Relaxed point defects in CaZnOS (P63mc)

Each is one defect in a periodic cell, named by the atoms that it adds and removes. Nearby atoms may have rearranged, and its site needn't be the most stable one. Unless it was free, the lattice is the bulk crystal's, which may come from another functional.

Sb in place of one S atom (Ca14O14S13SbZn14, charge -1), loosely relaxed in r2SCAN:
56
Lattice="-7.5003 -6.4954 0 -9.3753 3.2477 0 0 0 -11.3339" pbc="T T T"
Ca -7.5 -4.337 -11.131
O -9.463 -3.2 -10.713
O -5.532 -3.205 -10.719
O -11.247 -0.005 -10.66
O -3.737 0.024 -10.651
O -9.383 3.142 -10.709
O -13.163 -3.259 -10.647
O -7.48 -0.03 -10.648
Zn -9.483 -3.192 -8.792
Zn -5.51 -3.203 -8.797
Zn -11.246 -0.013 -8.753
Zn -9.392 3.125 -8.788
Zn -13.203 -3.254 -8.738
Zn -7.47 -0.064 -8.739
Zn -3.721 0.047 -8.742
S -11.324 -4.298 -7.825
Sb -7.496 -4.331 -7.843
S -13.068 -1.107 -7.82
S -1.919 -1.127 -7.82
S -9.384 -1.033 -7.817
S -5.56 -1.046 -7.826
S -7.505 2.084 -7.819
Ca -11.24 -2.169 -5.727
Ca -3.753 -2.176 -5.721
Ca -9.378 1.087 -5.72
Ca -5.624 1.081 -5.727
Ca -9.385 -5.415 -5.603
Ca -14.998 -2.174 -5.603
Ca -7.496 -2.164 -5.594
O -13.097 -3.262 -4.969
O -11.249 -0.006 -4.991
O -7.498 0.027 -4.967
O -3.777 -0.021 -4.966
O -9.407 -3.228 -4.913
O -5.588 -3.238 -4.917
O -9.382 3.209 -4.921
Zn -13.119 -3.236 -3.074
Zn -11.242 -0.009 -3.099
Zn -7.49 -0.003 -3.071
Zn -3.757 -0.013 -3.07
Zn -5.613 -3.253 -3.025
Zn -9.385 -3.246 -3.021
Zn -9.378 3.24 -3.029
S -9.375 1.059 -2.151
S -5.626 1.085 -2.152
S -9.387 -5.42 -2.139
S -15 -2.18 -2.136
S -11.265 -2.157 -2.141
S -7.494 -2.17 -2.138
S -3.728 -2.171 -2.147
Ca -11.284 -4.323 -0.032
Ca -13.099 -1.106 -0.032
Ca -9.372 -1.061 -0.034
Ca -5.598 -1.067 -0.037
Ca -1.899 -1.102 -0.037
Ca -7.501 2.128 -0.033

Sb in place of one S atom (Ca14O14S13SbZn14, charge +1, atomic moments summing to 1.2 μB), relaxed in r2SCAN:
56
Lattice="-7.5003 -6.4954 0 -9.3753 3.2477 0 0 0 -11.3339" pbc="T T T"
O -9.417 -3.202 -10.745
O -5.59 -3.221 -10.719
O -7.497 -0.003 -10.657
O -3.765 0.001 -10.655
O -13.127 -3.249 -10.645
O -11.272 0.012 -10.634
O -0.007 -0.003 -10.615
Zn -9.499 -3.081 -8.867
Zn -5.391 -3.062 -8.866
Zn -13.124 -3.261 -8.751
Zn -7.485 -0.05 -8.763
Zn -3.745 0.046 -8.762
Zn -9.356 2.901 -8.76
Zn -11.293 0.001 -8.74
Sb -7.48 -4.372 -7.89
S -11.207 -4.308 -7.822
S -13.166 -1.105 -7.803
S -5.601 -1.056 -7.79
S -1.927 -1.098 -7.785
S -9.407 -1.027 -7.806
S -7.437 2.089 -7.794
Ca -11.22 -2.178 -5.686
Ca -3.764 -2.214 -5.659
Ca -9.391 1.08 -5.683
Ca -5.618 1.077 -5.669
Ca -9.427 -5.481 -5.507
Ca -14.965 -2.243 -5.513
Ca -7.498 -2.089 -5.497
O -13.058 -3.28 -4.952
O -9.359 -3.27 -4.97
O -5.642 -3.282 -4.966
O -11.245 -0.02 -4.973
O -3.805 -0.06 -4.949
O -7.508 0.069 -4.941
O -9.387 3.206 -4.933
Zn -13.086 -3.258 -3.055
Zn -9.385 -3.257 -3.061
Zn -5.615 -3.26 -3.058
Zn -11.238 -0.012 -3.08
Zn -3.789 -0.032 -3.052
Zn -7.518 0.056 -3.045
Zn -9.38 3.225 -3.036
S -9.391 -5.427 -2.166
S -14.995 -2.187 -2.163
S -11.241 -2.168 -2.15
S -7.499 -2.158 -2.197
S -3.744 -2.187 -2.155
S -9.396 1.083 -2.112
S -5.634 1.084 -2.132
Ca -11.272 -4.337 -0.055
Ca -13.1 -1.104 -0.067
Ca -5.63 -1.051 -0.09
Ca -9.389 -1.033 -0.062
Ca -7.512 -4.309 -0.039
Ca -1.905 -1.083 -0.031
Ca -7.488 2.164 -0.024

Sb in place of one S atom (Ca14O14S13SbZn14, charge +3), loosely relaxed in r2SCAN:
56
Lattice="-7.5003 -6.4954 0 -9.3753 3.2477 0 0 0 -11.3339" pbc="T T T"
O -9.378 3.079 -10.885
O -3.778 -0.083 -10.658
O -13.049 -3.311 -10.645
O -11.259 -0.096 -10.602
O -7.495 -0.021 -10.623
O -8.967 -3.368 -10.221
O -6.018 -3.378 -10.214
Zn -9.372 3.229 -8.984
Sb -7.498 -3.892 -8.813
Zn -13.196 -3.285 -8.757
Zn -3.66 0.084 -8.776
Zn -7.496 0.13 -8.74
Zn -11.229 0.172 -8.718
Zn -9.982 -2.767 -8.637
Zn -5.008 -2.798 -8.622
S -11.274 -4.302 -7.756
S -13.064 -1.09 -7.783
S -5.581 -0.861 -7.757
S -1.828 -0.942 -7.825
S -7.559 2.275 -7.817
S -9.387 -0.862 -7.734
Ca -7.488 -2.099 -5.692
Ca -3.749 -2.175 -5.614
Ca -11.216 -2.135 -5.573
Ca -9.399 1.118 -5.58
Ca -5.623 1.09 -5.558
Ca -9.434 -5.454 -5.516
Ca -14.925 -2.217 -5.535
O -7.492 -6.452 -4.96
O -5.66 -3.261 -5.023
O -9.319 -3.247 -5.008
O -7.512 0.015 -4.951
O -13.047 -3.254 -4.896
O -3.782 -0.05 -4.899
O -11.273 0.01 -4.902
Zn -9.337 -3.267 -3.11
Zn -5.652 -3.276 -3.125
Zn -7.524 -0.043 -3.061
Zn -9.361 3.183 -3.065
Zn -13.028 -3.315 -3.004
Zn -11.275 -0.05 -3.012
Zn -3.801 -0.12 -3.01
S -9.413 -5.459 -2.207
S -14.945 -2.209 -2.198
S -9.385 1.028 -2.159
S -3.812 -2.27 -2.068
S -11.177 -2.228 -2.056
S -7.492 -2.22 -2.109
S -5.633 1.015 -2.117
Ca -7.498 -4.59 -0.405
Ca -11.258 -4.462 -0.06
Ca -1.911 -1.199 -0.111
Ca -7.447 2.092 -0.11
Ca -13.075 -1.202 -0.025
Ca -9.323 -1.057 -0.027
Ca -5.69 -1.101 -0.024

Sb in place of one S atom (Ca14O14S13SbZn14, atomic moments summing to 0.6 μB), loosely relaxed in r2SCAN:
56
Lattice="-7.5003 -6.4954 0 -9.3753 3.2477 0 0 0 -11.3339" pbc="T T T"
Ca -7.504 -4.343 -11.234
O -9.437 -3.194 -10.744
O -5.563 -3.204 -10.747
O -7.493 -0.021 -10.656
O -3.755 0.019 -10.655
O -9.374 3.158 -10.712
O -13.137 -3.255 -10.641
O -11.273 -0.003 -10.646
Zn -9.489 -3.077 -8.856
Zn -5.461 -3.085 -8.875
Zn -7.49 -0.026 -8.756
Zn -3.721 0.043 -8.756
Zn -9.337 3.106 -8.805
Zn -13.144 -3.267 -8.741
Zn -11.292 0.023 -8.748
S -11.216 -4.302 -7.824
Sb -7.502 -4.325 -7.835
S -13.174 -1.092 -7.825
S -1.897 -1.084 -7.818
S -9.417 -1.004 -7.817
S -5.59 -1.041 -7.813
S -7.462 2.103 -7.81
Ca -11.239 -2.163 -5.705
Ca -3.761 -2.178 -5.696
Ca -9.381 1.097 -5.705
Ca -5.63 1.086 -5.696
Ca -9.395 -5.426 -5.517
Ca -14.994 -2.195 -5.527
Ca -7.508 -2.144 -5.526
O -13.084 -3.263 -4.961
O -11.251 0 -4.995
O -7.507 0.046 -4.956
O -3.789 -0.024 -4.963
O -9.412 -3.229 -4.909
O -5.602 -3.244 -4.926
O -9.386 3.209 -4.903
Zn -13.108 -3.24 -3.064
Zn -11.243 -0.003 -3.103
Zn -7.51 0.017 -3.059
Zn -3.766 -0.017 -3.065
Zn -9.388 -3.245 -3.012
Zn -5.61 -3.247 -3.029
Zn -9.379 3.234 -3.008
S -7.495 -2.162 -2.157
S -3.731 -2.169 -2.151
S -5.629 1.086 -2.153
S -9.392 -5.42 -2.143
S -14.997 -2.177 -2.147
S -11.262 -2.151 -2.142
S -9.389 1.066 -2.139
Ca -13.102 -1.109 -0.059
Ca -9.387 -1.037 -0.06
Ca -5.618 -1.047 -0.08
Ca -11.278 -4.326 -0.048
Ca -1.902 -1.099 -0.033
Ca -7.486 2.139 -0.04

Sb in place of one S atom (Ca14O14S13SbZn14, charge +2, atomic moments summing to 0.6 μB), loosely relaxed in r2SCAN:
56
Lattice="-7.5003 -6.4954 0 -9.3753 3.2477 0 0 0 -11.3339" pbc="T T T"
Ca -2 -1.06 -11.328
Ca -7.469 2.244 -11.249
O -9.447 -3.135 -10.784
O -5.548 -3.148 -10.775
O -13.117 -3.215 -10.62
O -3.796 0.031 -10.631
O -11.268 0.062 -10.613
O -7.524 0.063 -10.645
O -7.429 -5.965 -10.009
Zn -9.519 -3.118 -8.904
Zn -5.322 -3.067 -8.919
Zn -7.46 -0.141 -8.762
Zn -13.063 -3.259 -8.728
Zn -11.289 -0.115 -8.725
Zn -3.817 0.027 -8.739
Sb -7.452 -4.613 -8.366
Zn -9.356 2.553 -8.432
S -11.182 -4.342 -7.81
S -2.012 -1.202 -7.764
S -13.175 -1.138 -7.784
S -9.375 -1.102 -7.79
S -7.339 1.992 -7.759
S -5.618 -1.141 -7.748
Ca -9.412 -5.482 -5.613
Ca -14.98 -2.244 -5.616
Ca -11.226 -2.194 -5.641
Ca -3.773 -2.229 -5.579
Ca -9.387 1.046 -5.595
Ca -5.609 1.064 -5.581
Ca -7.503 -2.097 -5.478
O -9.346 -3.305 -4.975
O -5.672 -3.32 -4.966
O -9.386 3.218 -4.957
O -13.101 -3.263 -4.95
O -11.238 -0.032 -4.941
O -3.758 -0.046 -4.925
O -7.51 0.055 -4.882
Zn -7.506 -6.481 -3.063
Zn -9.387 -3.261 -3.068
Zn -5.629 -3.279 -3.059
Zn -13.123 -3.211 -3.057
Zn -11.232 0.022 -3.05
Zn -3.757 0.007 -3.031
Zn -7.53 0.105 -2.987
S -11.245 -2.15 -2.172
S -3.757 -2.164 -2.16
S -7.505 -2.121 -2.219
S -9.365 -5.413 -2.099
S -15.022 -2.179 -2.096
S -5.629 1.127 -2.122
S -9.406 1.16 -2.042
Ca -11.277 -4.299 -0.068
Ca -7.511 -4.112 -0.149
Ca -13.085 -1.078 -0.095
Ca -9.408 -0.986 -0.091
Ca -5.655 -0.987 -0.122
